Relaxed structures from a DFT study of N on O's site in amorphous In-Zn oxide (In:Zn = 1:1)

They can include metastable forms and reference structures, such as a clean host or a free molecule. Learned potentials proposed many of the starting structures, and made any amorphous part.

A periodic cell (In36NO89Zn36, charge +1), relaxed in r2SCAN:
162
Lattice="12.6765 0 0 0 12.6765 0 0 0 12.6765" pbc="T T T"
In 7.667 3.332 0.113
O 11.615 4.958 0.229
Zn 0.709 11.176 0.318
Zn 1.661 1.578 0.413
In 0.941 5.302 0.793
O 0.678 7.479 0.834
Zn 7.18 10.334 0.778
O 5.609 6.719 0.979
In 4.276 5.089 1.059
O 3.759 9.565 1.399
O 2.04 12.463 1.369
Zn 7.509 6.406 1.535
Zn 2.218 8.363 1.53
O 9.677 0.256 1.556
O 8.93 9.636 1.589
Zn 11.648 0.933 1.707
O 8.278 4.62 1.691
O 1.672 3.044 1.796
O 12.241 11.687 1.79
In 4.005 11.77 1.751
O 4.689 1.152 1.922
O 7.433 2.138 1.919
O 10.928 2.874 1.921
Zn 10.272 4.886 1.862
Zn 11.916 8.114 1.853
O 6.184 11.293 2.101
O 10.437 6.878 2.181
O 3.199 6.63 2.28
Zn 4.816 7.881 2.271
Zn 6.618 0.514 2.37
In 10.345 11.083 2.404
Zn 9.329 1.962 2.594
Zn 3.349 2.541 2.703
O 4.706 3.993 2.78
O 0.439 5.485 2.767
Zn 1.047 12.41 3.026
Zn 7.132 3.613 3.21
O 11.25 9.301 3.243
In 0.061 3.404 3.265
O 7.529 7.128 3.304
In 9.236 8.328 3.336
O 1.658 8.678 3.433
O 12.541 1.299 3.611
Zn 11.442 6.263 3.914
O 4.985 8.834 3.883
O 3.952 11.542 3.942
O 10.92 4.408 3.997
In 1.908 6.472 3.976
Zn 3.163 9.743 3.975
In 6.327 10.518 4.073
O 8.593 2.544 4.311
O 10.313 11.991 4.335
O 6.703 0.04 4.351
Zn 4.679 4.975 4.411
Zn 0.17 9.601 4.368
O 3.209 1.803 4.483
O 8.28 9.821 4.578
O 0.871 11.438 4.686
O 6.538 4.61 4.773
In 4.797 0.654 4.904
O 1.205 4.125 4.953
O 9.881 7.096 5.018
In 7.961 6.159 5.119
O 0.174 6.863 5.144
O 3.68 6.303 5.322
In 11.902 0.317 5.384
In 10.07 3.5 5.614
In 8.055 1.07 5.698
In 4.758 8.185 5.902
In 9.569 10.886 5.914
O 2.946 9.437 5.993
In 2.081 2.681 6.072
O 5.958 10.056 6.1
In 2.376 11.535 6.223
O 10.166 1.524 6.325
Zn 0.314 5.286 6.304
O 6.76 7.385 6.311
Zn 11.13 7.864 6.279
O 12.541 9.209 6.264
O 1.11 0.833 6.382
O 6.285 1.997 6.443
O 8.634 4.711 6.593
Zn 6.732 3.937 6.69
Zn 7.694 9.044 6.701
O 3.859 3.524 6.77
Zn 1.549 8.236 6.759
O 4.312 12.542 6.829
O 11.45 4.346 7.012
O 8.144 12.09 7.025
O 9.593 9.185 7.143
O 11.092 11.857 7.106
O 1.651 6.201 7.429
In 3.647 5.457 7.609
Zn 12.215 10.422 7.686
In 6.077 11.352 7.663
In 4.7 1.925 7.869
Zn 9.949 5.52 7.938
O 4.459 7.478 7.896
O 11.405 6.995 8.046
O 1.288 11.35 8.018
O 5.854 5.007 8.054
O 1.361 3.02 8.162
In 9.962 0.491 8.346
In 6.521 7.072 8.426
In 1.04 0.773 8.499
O 6.735 9.384 8.623
O 1.765 8.56 8.74
In 12.124 3.546 8.827
O 8.627 6.824 8.768
Zn 0.524 7.012 8.863
O 11.722 1.493 9.016
O 8.509 1.779 8.985
O 3.094 1.309 9.051
In 10.16 8.348 9.115
Zn 3.669 8.588 9.239
O 11.857 9.704 9.466
O 6.212 12.103 9.547
O 5.49 2.431 9.705
O 10.444 4.564 9.695
O 3.529 4.902 9.749
Zn 6.957 1.18 9.945
In 1.336 10.25 9.886
O 3.519 10.525 9.95
Zn 9.235 3.106 10.121
In 2.342 3.22 10.229
In 5.674 4.434 10.221
O 6.359 6.447 10.419
In 7.218 10.386 10.44
N 1.236 0.161 10.604
O 9.173 9.52 10.551
O 10.229 12.507 10.551
In 3.382 12.62 10.596
O 0.372 3.788 10.711
In 8.548 6.147 10.786
O 0.705 6.735 10.763
Zn 11.926 0.885 10.916
O 7.792 4.231 10.87
Zn 10.865 10.71 10.861
Zn 11.734 5.569 11.026
Zn 2.678 6.352 10.951
O 10.442 7.106 11.012
O 3.898 7.847 11.08
O 0.283 11.725 11.084
O 3.109 1.957 11.79
Zn 0.227 8.325 11.793
O 7.018 1.422 11.926
Zn 5.848 7.536 11.892
O 9.595 2.467 11.992
O 6.067 9.468 12.007
O 1.699 9.733 12.036
In 3.928 9.821 11.955
O 8.007 11.37 12.099
In 8.978 0.445 12.216
O 4.431 12.05 12.299
O 2.666 5.07 12.422
O 5.501 3.818 12.453
O 8.069 7.228 12.543
In 9.636 8.563 12.467
O 11.481 9.543 12.472
In 5.033 1.683 12.569
Zn 11.369 3.087 12.597
O 12.423 1.471 12.665

A periodic cell (In36NO89Zn36, charge +1), relaxed in HSE06:
162
Lattice="12.6765 0 0 0 12.6765 0 0 0 12.6765" pbc="T T T"
In 7.652 3.327 0.124
O 11.637 4.945 0.242
Zn 0.738 11.192 0.31
Zn 1.656 1.594 0.417
In 0.936 5.317 0.828
O 0.671 7.472 0.85
Zn 7.185 10.365 0.761
O 5.613 6.733 0.977
In 4.28 5.118 1.055
O 3.769 9.584 1.363
O 2.044 12.457 1.362
Zn 7.51 6.412 1.536
Zn 2.207 8.396 1.504
O 9.683 0.241 1.551
O 8.941 9.638 1.58
Zn 11.654 0.919 1.71
O 8.281 4.623 1.681
In 4.014 11.777 1.716
O 1.66 3.02 1.819
Zn 11.868 8.167 1.782
O 12.243 11.67 1.78
O 4.68 1.161 1.879
O 7.441 2.146 1.931
Zn 10.277 4.89 1.894
O 10.93 2.867 1.955
O 6.196 11.301 2.102
O 10.463 6.876 2.207
Zn 4.803 7.924 2.246
O 3.207 6.679 2.26
Zn 6.582 0.54 2.381
In 10.351 11.081 2.405
Zn 9.329 1.94 2.597
Zn 3.35 2.551 2.719
O 4.658 4.028 2.765
O 0.493 5.463 2.807
Zn 1.046 12.402 3.025
Zn 7.197 3.63 3.226
O 11.246 9.31 3.236
In 0.062 3.386 3.28
O 7.568 7.126 3.308
In 9.255 8.331 3.336
O 1.669 8.716 3.416
O 12.534 1.279 3.618
Zn 11.477 6.275 3.93
In 1.932 6.549 3.94
O 5.001 8.849 3.882
O 3.951 11.548 3.882
O 10.929 4.421 4.006
Zn 3.177 9.761 3.985
In 6.351 10.518 4.061
O 8.609 2.539 4.325
O 10.343 11.968 4.339
O 6.675 0.057 4.362
Zn 4.7 5.008 4.39
Zn 0.165 9.61 4.361
O 3.24 1.814 4.504
O 8.293 9.833 4.562
O 0.893 11.434 4.694
O 6.553 4.633 4.765
In 4.755 0.589 4.9
O 1.136 4.017 4.998
O 9.892 7.11 5.022
In 7.977 6.179 5.125
O 0.237 6.87 5.153
O 3.678 6.328 5.291
In 11.907 0.307 5.386
In 10.088 3.506 5.618
In 8.03 1.091 5.707
In 4.767 8.19 5.893
In 9.556 10.901 5.909
O 2.949 9.437 5.994
In 2.091 2.64 6.091
O 5.965 10.063 6.085
O 10.162 1.531 6.32
Zn 0.34 5.265 6.288
O 6.765 7.388 6.313
Zn 11.108 7.89 6.297
O 12.528 9.218 6.259
In 2.343 11.505 6.268
O 1.113 0.799 6.399
O 6.306 2.015 6.497
O 8.648 4.721 6.574
Zn 6.742 3.954 6.689
Zn 1.53 8.214 6.73
Zn 7.692 9.046 6.723
O 3.836 3.518 6.809
O 4.299 12.515 6.823
O 11.454 4.351 7.023
O 8.131 12.097 6.987
O 11.075 11.865 7.108
O 9.591 9.213 7.154
O 1.661 6.168 7.446
In 3.649 5.45 7.625
In 6.088 11.353 7.641
Zn 12.186 10.418 7.695
In 4.704 1.928 7.875
O 4.462 7.472 7.877
Zn 9.956 5.513 7.951
O 11.392 7.006 8.049
O 1.262 11.34 8.044
O 5.846 5.013 8.056
O 1.36 2.974 8.169
In 9.98 0.515 8.336
In 6.514 7.063 8.422
In 1.039 0.762 8.509
O 6.732 9.378 8.614
O 1.756 8.551 8.715
In 12.131 3.536 8.818
O 8.616 6.822 8.774
Zn 0.52 7.002 8.854
O 3.11 1.281 9.045
O 11.726 1.494 9.008
O 8.533 1.751 9.03
In 10.15 8.336 9.124
Zn 3.654 8.571 9.225
O 11.847 9.687 9.478
O 6.254 12.085 9.512
O 5.497 2.439 9.7
O 10.456 4.542 9.694
O 3.532 4.885 9.76
In 1.327 10.211 9.882
Zn 6.948 1.172 9.953
O 3.484 10.529 9.954
Zn 9.233 3.107 10.15
In 2.341 3.206 10.197
In 5.676 4.432 10.222
O 6.351 6.441 10.409
In 7.217 10.385 10.422
O 9.169 9.52 10.542
N 1.211 0.16 10.605
O 10.257 12.51 10.584
In 3.331 12.62 10.61
O 0.394 3.789 10.674
In 8.528 6.148 10.784
O 0.693 6.727 10.752
Zn 11.938 0.893 10.917
O 7.79 4.239 10.891
Zn 10.865 10.703 10.864
Zn 11.727 5.554 11.036
Zn 2.666 6.336 10.964
O 10.413 7.09 11.009
O 3.887 7.846 11.065
O 0.33 11.708 11.061
O 3.099 1.966 11.772
Zn 0.226 8.301 11.801
O 7.003 1.424 11.94
Zn 5.848 7.541 11.883
In 3.929 9.818 11.929
O 9.573 2.463 12.023
O 6.066 9.478 11.98
O 1.692 9.708 12.041
O 8.008 11.38 12.067
In 8.978 0.445 12.217
O 4.411 12.048 12.272
In 9.602 8.567 12.443
In 5.017 1.708 12.544
O 5.495 3.828 12.451
O 2.655 5.099 12.465
O 8.061 7.229 12.533
O 11.459 9.487 12.501
Zn 11.341 3.078 12.646
O 12.416 1.477 12.672

A periodic cell (In36NO89Zn36, net moment 1 μB), relaxed in r2SCAN:
162
Lattice="12.6765 0 0 0 12.6765 0 0 0 12.6765" pbc="T T T"
O 12.634 1.469 0.038
O 11.867 4.932 0.113
Zn 12.518 10.918 0.129
O 11.547 9.168 0.2
Zn 1.801 1.732 0.503
O 8.669 5.001 0.648
Zn 7.065 10.251 0.829
In 1.105 5.266 0.894
O 0.916 7.434 0.935
O 5.674 6.591 1.032
In 4.371 4.94 1.191
Zn 7.65 6.433 1.417
Zn 10.437 4.998 1.475
O 3.502 9.812 1.466
O 9.628 0.365 1.653
Zn 11.62 0.994 1.652
O 8.903 9.683 1.74
O 10.973 3.012 1.804
Zn 11.947 8.072 1.829
Zn 2.458 8.195 1.76
In 4.043 11.877 1.824
O 2.345 0.425 1.893
O 4.945 1.187 1.879
O 7.524 2.4 1.949
O 1.769 3.24 1.853
O 12.237 11.741 1.851
O 6.197 11.324 2.138
O 10.472 6.82 2.243
Zn 6.818 0.582 2.296
O 3.367 6.502 2.506
In 10.308 11.14 2.499
Zn 9.408 2.206 2.626
Zn 3.359 2.309 2.689
Zn 5.239 7.375 2.725
O 0.419 5.517 2.815
O 4.762 3.862 2.981
Zn 1.015 12.448 3.037
In 0.08 3.431 3.283
O 7.465 7.021 3.255
O 11.247 9.304 3.298
Zn 6.768 3.428 3.427
In 9.251 8.295 3.352
O 12.456 1.347 3.593
O 1.724 8.554 3.602
Zn 11.393 6.168 3.921
O 5.048 8.787 3.932
Zn 3.243 9.685 3.942
In 1.899 6.372 4.13
In 6.356 10.527 4.096
O 3.992 11.521 4.065
O 11.025 4.292 4.154
O 6.772 0.082 4.279
O 8.551 2.64 4.351
Zn 0.19 9.558 4.364
O 10.198 12.042 4.394
O 3.316 1.831 4.563
O 8.266 9.755 4.626
O 0.838 11.429 4.675
Zn 4.538 4.641 4.798
In 4.894 0.654 4.948
O 1.303 4.215 4.976
O 6.495 4.608 4.95
O 9.814 7.057 5.034
In 7.898 6.167 5.182
O 0.062 6.787 5.22
In 11.867 0.326 5.358
O 3.715 6.295 5.467
In 8.102 1.063 5.629
In 10.05 3.539 5.727
In 4.759 8.211 6.005
O 2.978 9.454 6.034
In 9.543 10.844 5.952
In 2.106 2.708 6.07
O 5.966 10.075 6.128
In 2.438 11.564 6.11
O 1.089 0.888 6.298
O 10.187 1.542 6.292
Zn 11.148 7.801 6.275
O 12.55 9.181 6.273
O 6.3 2.006 6.391
Zn 0.278 5.25 6.401
O 6.747 7.391 6.426
O 3.908 3.624 6.689
O 8.657 4.781 6.693
Zn 1.569 8.288 6.811
Zn 7.666 9.061 6.814
O 4.341 12.564 6.848
Zn 6.86 3.923 6.864
O 8.083 12.111 6.969
O 11.058 11.885 7.073
O 11.445 4.309 7.154
O 9.585 9.145 7.179
O 1.646 6.241 7.466
Zn 12.219 10.466 7.606
In 3.651 5.524 7.663
In 6.055 11.385 7.698
In 4.786 2.003 7.856
O 1.305 11.419 7.914
O 4.471 7.523 8.035
O 1.323 3.037 8.114
O 5.851 5.004 8.143
Zn 9.935 5.518 8.094
O 11.393 7.005 8.105
In 9.831 0.601 8.242
In 1.039 0.825 8.402
In 6.526 7.066 8.569
O 8.418 2.107 8.665
O 6.729 9.507 8.682
O 1.692 8.63 8.795
O 3.121 1.378 8.929
In 12.097 3.435 8.939
Zn 0.53 7.031 8.895
O 8.586 6.779 8.957
O 11.688 1.33 9.139
In 10.132 8.306 9.16
Zn 3.602 8.607 9.349
O 11.776 9.921 9.431
O 5.948 12.235 9.587
O 5.52 2.392 9.757
O 10.542 4.586 9.802
O 3.51 4.889 9.763
Zn 7.139 1.18 9.871
In 1.253 10.387 9.863
O 8.98 12.356 9.94
Zn 9.229 3.149 10.036
O 3.494 10.499 9.979
In 2.4 3.153 10.189
In 5.671 4.421 10.287
Zn 10.412 11.029 10.255
O 9.11 9.549 10.447
N 1.321 12.522 10.359
In 3.591 12.602 10.375
In 7.202 10.583 10.486
O 6.256 6.469 10.579
O 0.435 3.469 10.759
O 7.775 4.232 10.759
O 0.721 6.678 10.779
Zn 12.308 0.625 11.005
Zn 2.714 6.303 11.03
Zn 11.645 5.743 11.058
In 8.454 6.186 11.092
O 10.342 7.193 11.113
O 3.744 7.919 11.236
O 3.126 1.882 11.723
O 9.747 2.347 11.81
O 11.12 11.965 11.784
O 7.139 1.301 11.919
Zn 0.4 8.237 11.909
O 1.367 9.963 11.937
Zn 5.744 7.663 12.007
O 5.899 9.616 12.005
In 3.729 9.931 12.049
In 9.185 0.293 12.169
Zn 11.554 3.056 12.348
O 8.18 11.162 12.266
O 4.319 12.12 12.304
In 9.555 8.915 12.429
In 5.096 1.603 12.469
O 5.556 3.724 12.484
O 2.819 5.043 12.489
O 7.923 7.646 12.564
In 7.78 3.238 12.664

A periodic cell (In36NO89Zn36, net moment 1 μB), relaxed in HSE06:
162
Lattice="12.6765 0 0 0 12.6765 0 0 0 12.6765" pbc="T T T"
In 7.738 3.223 0.11
Zn 12.533 10.892 0.116
O 11.723 4.943 0.215
O 11.566 9.126 0.199
Zn 1.795 1.737 0.509
Zn 7.094 10.287 0.825
In 1.024 5.235 0.892
O 0.925 7.4 0.946
O 5.665 6.648 1.003
In 4.365 5.005 1.124
O 3.508 9.793 1.416
Zn 7.621 6.373 1.475
O 9.736 0.278 1.608
Zn 11.698 0.931 1.627
O 8.341 4.602 1.619
O 8.934 9.666 1.656
O 2.297 0.381 1.843
O 4.865 1.167 1.817
Zn 10.339 4.863 1.792
Zn 11.949 8.023 1.824
Zn 2.458 8.19 1.766
In 3.981 11.861 1.8
O 7.528 2.131 1.932
O 10.999 2.907 1.866
O 1.749 3.238 1.859
O 12.296 11.692 1.854
O 6.132 11.262 2.163
Zn 6.688 0.492 2.324
O 10.447 6.811 2.258
In 10.367 11.101 2.472
Zn 9.409 2.01 2.606
O 3.417 6.525 2.551
Zn 3.412 2.38 2.663
Zn 5.26 7.463 2.694
O 4.837 3.912 2.827
O 0.445 5.509 2.839
Zn 1.038 12.441 3.073
Zn 7.075 3.6 3.201
In 0.093 3.418 3.31
O 7.432 7.147 3.275
In 9.249 8.322 3.329
O 11.254 9.278 3.278
O 12.495 1.345 3.629
O 1.726 8.562 3.601
O 5.024 8.833 3.95
Zn 11.425 6.222 3.954
Zn 3.222 9.713 3.97
O 10.988 4.345 4.073
In 1.908 6.386 4.12
In 6.366 10.525 4.121
O 3.89 11.572 4.075
O 6.712 0.057 4.326
O 8.602 2.61 4.314
Zn 0.186 9.571 4.361
O 10.276 12.007 4.363
O 3.365 1.925 4.537
Zn 4.666 4.882 4.484
O 8.291 9.807 4.589
O 0.837 11.427 4.706
O 6.566 4.65 4.82
In 4.85 0.668 4.957
O 1.272 4.185 4.999
O 9.819 7.106 5.026
In 7.915 6.22 5.158
O 0.113 6.806 5.237
In 11.882 0.333 5.362
O 3.74 6.269 5.446
In 8.046 1.115 5.628
In 10.056 3.547 5.668
In 9.537 10.902 5.93
In 4.752 8.231 5.998
O 2.974 9.46 6.049
In 2.142 2.713 6.073
O 5.971 10.088 6.138
In 2.429 11.569 6.127
O 1.135 0.889 6.296
O 10.164 1.563 6.28
Zn 11.137 7.848 6.277
O 12.54 9.204 6.271
O 6.289 2.032 6.421
Zn 0.304 5.252 6.411
O 6.744 7.425 6.392
O 8.658 4.788 6.623
Zn 6.806 3.962 6.761
Zn 1.548 8.287 6.8
Zn 7.679 9.082 6.832
O 3.862 3.548 6.871
O 8.085 12.149 6.937
O 4.34 12.575 6.853
O 11.444 4.304 7.117
O 11.058 11.928 7.062
O 9.592 9.215 7.173
O 1.673 6.225 7.481
Zn 12.206 10.502 7.598
In 3.672 5.49 7.655
In 6.079 11.404 7.684
In 4.779 1.958 7.905
O 1.301 11.438 7.928
Zn 9.955 5.522 8.026
O 4.455 7.52 7.999
O 1.294 3.001 8.133
O 5.878 5.025 8.123
O 11.389 7.022 8.08
In 9.833 0.637 8.234
In 1.032 0.834 8.394
In 6.5 7.081 8.504
O 8.452 2.127 8.74
O 6.748 9.509 8.675
O 8.59 6.844 8.834
O 1.673 8.631 8.781
In 12.083 3.453 8.928
Zn 0.523 7.022 8.891
O 3.1 1.346 8.98
O 11.696 1.36 9.136
In 10.157 8.355 9.133
Zn 3.581 8.606 9.323
O 11.751 9.919 9.414
O 6.014 12.225 9.552
O 5.543 2.426 9.752
O 10.509 4.587 9.762
O 3.542 4.882 9.781
Zn 7.144 1.18 9.878
In 1.236 10.364 9.855
O 9.052 12.354 9.922
O 3.485 10.498 9.984
Zn 9.213 3.164 10.131
In 2.381 3.175 10.169
In 5.709 4.425 10.286
Zn 10.403 11.003 10.307
N 1.261 12.478 10.363
In 3.47 12.594 10.44
O 6.294 6.482 10.502
O 9.1 9.503 10.533
In 7.204 10.582 10.476
O 0.44 3.641 10.728
O 0.713 6.671 10.774
In 8.482 6.259 10.873
Zn 12.247 0.645 10.984
O 7.838 4.311 10.97
Zn 2.694 6.288 11.018
O 10.391 7.167 11.018
Zn 11.676 5.659 11.079
O 3.76 7.902 11.198
O 3.115 1.901 11.713
O 11.124 11.96 11.807
O 7.111 1.364 11.888
O 9.695 2.367 11.904
Zn 0.43 8.215 11.919
O 1.373 9.941 11.912
Zn 5.739 7.622 11.959
O 5.958 9.553 12
In 3.781 9.904 12.02
In 9.177 0.305 12.17
O 8.036 11.305 12.23
O 4.306 12.092 12.282
In 5.089 1.617 12.435
In 9.615 8.744 12.443
Zn 11.475 3.058 12.494
O 5.54 3.749 12.456
O 2.761 5.087 12.525
O 8.072 7.388 12.581
O 12.634 1.509 12.664

A periodic cell (In36NO89Zn36, charge -1), relaxed in r2SCAN:
162
Lattice="12.6765 0 0 0 12.6765 0 0 0 12.6765" pbc="T T T"
O 12.601 1.531 0.105
O 11.856 4.956 0.114
Zn 12.549 10.926 0.099
O 11.552 9.174 0.19
Zn 1.775 1.769 0.513
O 8.667 5.019 0.621
Zn 7.062 10.257 0.835
In 1.098 5.265 0.886
O 0.914 7.432 0.916
O 5.681 6.587 1.026
In 4.374 4.935 1.196
Zn 7.656 6.448 1.403
Zn 10.424 5.006 1.475
O 3.496 9.819 1.471
O 9.616 0.37 1.667
Zn 11.595 1.004 1.676
Zn 2.459 8.182 1.739
O 8.898 9.681 1.749
O 10.937 3.058 1.83
Zn 11.947 8.069 1.81
O 12.241 11.736 1.83
In 4.038 11.889 1.829
O 2.35 0.452 1.895
O 4.952 1.192 1.87
O 1.781 3.262 1.871
O 7.522 2.418 1.954
O 6.189 11.327 2.148
O 10.472 6.819 2.246
Zn 6.819 0.593 2.295
O 3.381 6.508 2.51
In 10.321 11.132 2.483
Zn 9.397 2.219 2.642
Zn 3.361 2.303 2.698
Zn 5.259 7.359 2.728
O 0.423 5.52 2.812
O 4.762 3.857 2.989
Zn 1.005 12.453 3.009
In 0.088 3.436 3.294
O 7.467 7.003 3.253
O 11.248 9.294 3.283
Zn 6.763 3.431 3.434
In 9.253 8.29 3.353
O 12.443 1.352 3.575
O 1.716 8.543 3.574
Zn 11.401 6.163 3.916
O 5.074 8.787 3.917
Zn 3.263 9.648 3.892
In 1.906 6.366 4.132
In 6.369 10.531 4.104
O 3.963 11.525 4.093
O 11.055 4.291 4.198
O 6.775 0.089 4.28
Zn 0.196 9.562 4.34
O 8.542 2.645 4.365
O 10.223 12.019 4.384
O 3.32 1.84 4.581
O 8.268 9.746 4.633
O 0.836 11.434 4.637
Zn 4.526 4.596 4.827
In 4.908 0.677 4.966
O 1.331 4.209 4.98
O 6.487 4.597 4.965
O 9.809 7.043 5.028
In 7.897 6.149 5.185
O 0.07 6.765 5.218
In 11.877 0.321 5.351
O 3.724 6.273 5.466
In 8.098 1.067 5.651
In 10.053 3.532 5.746
In 4.765 8.185 5.995
O 2.994 9.395 5.977
In 9.56 10.842 5.953
In 2.486 11.523 6.025
In 2.103 2.705 6.113
O 5.964 10.066 6.127
O 12.538 9.155 6.233
O 1.036 0.926 6.308
O 10.182 1.529 6.28
Zn 11.148 7.781 6.267
O 6.297 2.002 6.414
Zn 0.286 5.234 6.406
O 6.746 7.379 6.418
O 3.923 3.601 6.721
O 8.654 4.773 6.702
Zn 1.571 8.301 6.807
Zn 7.673 9.047 6.791
Zn 6.851 3.916 6.889
O 4.371 12.561 6.851
O 8.095 12.095 6.958
O 11.069 11.883 7.072
O 11.449 4.303 7.166
O 9.586 9.132 7.161
O 1.654 6.235 7.465
Zn 12.249 10.458 7.561
In 3.659 5.519 7.674
O 1.356 11.329 7.745
In 6.062 11.36 7.705
In 4.785 1.941 7.901
O 4.464 7.527 8.039
O 1.333 3.042 8.133
Zn 9.941 5.514 8.103
O 11.397 6.997 8.098
In 9.853 0.608 8.246
O 5.857 5.022 8.152
In 1.014 0.706 8.405
O 8.426 2.114 8.648
In 6.527 7.097 8.582
O 6.735 9.446 8.68
O 1.691 8.636 8.79
In 12.103 3.413 8.946
Zn 0.536 7.034 8.885
O 3.113 1.366 8.97
O 8.592 6.781 8.954
In 10.141 8.313 9.148
O 11.656 1.351 9.155
Zn 3.598 8.642 9.342
O 11.76 9.903 9.385
O 6.098 12.197 9.567
O 5.549 2.385 9.779
O 10.545 4.584 9.806
O 3.518 4.884 9.772
In 1.244 10.433 9.804
Zn 7.173 1.165 9.868
Zn 9.234 3.143 10.032
O 3.509 10.532 9.989
O 9.032 12.379 9.958
In 2.379 3.148 10.151
Zn 10.456 11.044 10.247
In 5.679 4.422 10.285
N 1.202 12.493 10.328
O 9.123 9.566 10.43
In 7.215 10.57 10.482
In 3.302 12.644 10.547
O 6.268 6.468 10.586
O 0.436 3.511 10.774
O 7.782 4.233 10.752
O 0.73 6.68 10.77
Zn 11.657 5.746 11.043
Zn 2.72 6.304 11.023
Zn 12.333 0.638 11.076
In 8.468 6.187 11.09
O 10.351 7.202 11.104
O 3.756 7.919 11.227
O 3.119 1.935 11.758
O 9.735 2.359 11.821
O 11.109 11.959 11.816
O 7.154 1.293 11.931
Zn 0.411 8.248 11.886
O 1.385 9.955 11.91
Zn 5.743 7.665 12.003
O 5.898 9.619 12.015
In 3.727 9.93 12.038
In 9.197 0.287 12.169
O 8.197 11.144 12.274
O 4.311 12.133 12.327
In 5.108 1.602 12.441
Zn 11.528 3.085 12.354
In 9.556 8.945 12.416
O 5.565 3.725 12.487
O 2.826 5.071 12.504
O 7.934 7.663 12.556
In 7.786 3.241 12.66

A periodic cell (In36NO89Zn36, charge -1), relaxed in HSE06:
162
Lattice="12.6765 0 0 0 12.6765 0 0 0 12.6765" pbc="T T T"
O 12.601 1.569 0.051
In 7.736 3.219 0.112
Zn 12.562 10.905 0.078
O 11.713 4.96 0.212
O 11.575 9.134 0.188
Zn 1.769 1.781 0.523
Zn 7.085 10.288 0.829
In 1.016 5.234 0.884
O 0.924 7.398 0.923
O 5.668 6.644 0.995
In 4.368 4.997 1.127
O 3.497 9.803 1.419
Zn 7.623 6.381 1.461
O 9.73 0.284 1.626
O 8.325 4.607 1.624
Zn 11.68 0.944 1.655
Zn 2.46 8.175 1.744
O 8.933 9.664 1.659
O 4.873 1.17 1.815
Zn 10.325 4.877 1.79
Zn 11.951 8.02 1.803
O 12.304 11.691 1.827
In 3.977 11.873 1.801
O 2.308 0.421 1.856
O 7.525 2.135 1.941
O 10.962 2.947 1.891
O 1.755 3.262 1.881
O 6.122 11.262 2.173
Zn 6.686 0.495 2.326
O 10.449 6.808 2.259
In 10.382 11.095 2.454
Zn 9.398 2.017 2.623
O 3.43 6.529 2.555
Zn 3.406 2.361 2.672
Zn 5.279 7.45 2.694
O 4.84 3.904 2.83
O 0.446 5.516 2.836
Zn 1.028 12.443 3.043
Zn 7.069 3.604 3.203
In 0.098 3.426 3.327
O 7.433 7.136 3.272
In 9.251 8.319 3.326
O 11.255 9.268 3.258
O 12.478 1.35 3.61
O 1.718 8.551 3.57
O 5.046 8.832 3.935
Zn 3.239 9.681 3.922
Zn 11.433 6.22 3.951
O 11.011 4.346 4.116
In 1.912 6.383 4.123
In 6.376 10.528 4.128
O 3.862 11.576 4.11
O 6.715 0.059 4.328
O 8.594 2.616 4.328
Zn 0.189 9.57 4.336
O 10.301 11.985 4.355
Zn 4.66 4.858 4.491
O 3.37 1.933 4.557
O 8.293 9.799 4.593
O 0.826 11.428 4.66
O 6.561 4.641 4.829
In 4.872 0.7 4.983
O 1.295 4.178 5.006
O 9.815 7.097 5.017
In 7.916 6.206 5.16
O 0.122 6.786 5.237
In 11.898 0.324 5.36
O 3.746 6.251 5.445
In 8.051 1.116 5.646
In 10.06 3.54 5.688
In 9.552 10.899 5.93
In 4.754 8.208 5.989
O 2.988 9.403 5.99
In 2.469 11.54 6.037
In 2.138 2.706 6.116
O 5.968 10.076 6.137
O 12.525 9.179 6.23
O 1.099 0.904 6.303
O 10.162 1.551 6.272
Zn 11.132 7.83 6.271
O 6.291 2.03 6.434
Zn 0.312 5.24 6.419
O 6.741 7.413 6.384
O 8.658 4.784 6.63
Zn 6.8 3.958 6.78
Zn 1.549 8.31 6.801
Zn 7.683 9.07 6.808
O 3.875 3.528 6.907
O 8.091 12.132 6.922
O 4.375 12.577 6.861
O 11.45 4.297 7.13
O 11.064 11.924 7.061
O 9.59 9.201 7.155
O 1.683 6.213 7.486
Zn 12.233 10.493 7.553
In 3.683 5.486 7.665
In 6.084 11.385 7.685
O 1.349 11.333 7.751
In 4.785 1.917 7.947
Zn 9.964 5.516 8.036
O 4.448 7.525 8.005
O 1.295 2.97 8.142
O 5.887 5.045 8.13
O 11.394 7.014 8.072
In 9.859 0.647 8.246
In 1.028 0.716 8.408
In 6.501 7.116 8.518
O 8.461 2.136 8.726
O 6.754 9.453 8.673
O 8.598 6.844 8.831
O 1.667 8.638 8.779
In 12.089 3.422 8.935
Zn 0.531 7.023 8.882
O 3.12 1.346 9.031
In 10.166 8.36 9.121
O 11.655 1.378 9.164
Zn 3.572 8.638 9.32
O 11.736 9.912 9.372
O 6.148 12.192 9.532
O 5.586 2.427 9.769
O 10.512 4.583 9.766
O 3.553 4.878 9.789
In 1.236 10.427 9.793
Zn 7.179 1.167 9.88
O 9.083 12.37 9.937
O 3.497 10.53 9.991
In 2.371 3.163 10.126
Zn 9.218 3.161 10.131
In 5.72 4.43 10.284
Zn 10.442 11.021 10.295
N 1.153 12.472 10.313
O 6.306 6.485 10.51
O 9.113 9.515 10.52
In 7.221 10.569 10.473
In 3.214 12.638 10.604
O 0.456 3.693 10.724
O 0.723 6.677 10.765
In 8.499 6.262 10.871
O 7.847 4.317 10.975
Zn 2.697 6.283 11.011
O 10.406 7.173 11.009
Zn 12.291 0.639 11.056
Zn 11.697 5.65 11.06
O 3.764 7.901 11.195
O 3.105 1.953 11.753
O 11.101 11.955 11.841
O 7.118 1.351 11.9
O 9.672 2.375 11.918
Zn 0.444 8.231 11.892
O 1.39 9.939 11.879
Zn 5.722 7.624 11.952
O 5.954 9.554 12.006
In 3.772 9.911 12.006
In 9.185 0.296 12.173
O 8.049 11.288 12.24
O 4.293 12.108 12.306
In 5.094 1.612 12.415
In 9.623 8.767 12.43
Zn 11.427 3.079 12.521
O 5.548 3.748 12.46
O 2.766 5.113 12.541
O 8.091 7.397 12.578
